Relaxed structures from a DFT study of gaseous SnMeBr3; name: tribromo(methyl)tin

They can include metastable forms and fragments. An ion may have rearranged or come apart. Learned potentials proposed many of the starting structures.

The neutral form of SnMeBr3 (3 Br, 1 C, 3 H and 1 Sn atoms, singlet), relaxed in ωB97X-D3(BJ):
8
pbc="F F F"
Sn -0.073 0.584 0.609
C 0.106 -0.871 -0.904
H 0.062 -1.859 -0.446
H -0.715 -0.746 -1.608
H 1.06 -0.734 -1.41
Br -0.024 2.843 -0.31
Br 1.749 0.424 2.224
Br -2.164 0.358 1.845

The cation of SnMeBr3 (3 Br, 1 C, 3 H and 1 Sn atoms, charge +1, doublet), relaxed in ωB97X-D3(BJ):
8
pbc="F F F"
Sn 0.173 0.397 0.628
C 0.151 -0.968 -0.965
H 0.098 -1.974 -0.548
H -0.723 -0.749 -1.578
H 1.073 -0.837 -1.531
Br -0.487 2.752 0.018
Br 1.8 0.446 2.365
Br -2.085 0.933 1.611

The anion of SnMeBr3 (3 Br, 1 C, 3 H and 1 Sn atoms, charge -1, doublet), relaxed in ωB97X-D3(BJ):
8
pbc="F F F"
Sn -0.219 0.974 0.482
C 0.208 -0.92 -0.435
H -0.733 -1.394 -0.716
H 0.824 -0.75 -1.319
H 0.743 -1.544 0.282
Br -1.436 2.016 -1.609
Br -1.699 -0.026 2.444
Br 2.311 1.644 0.871
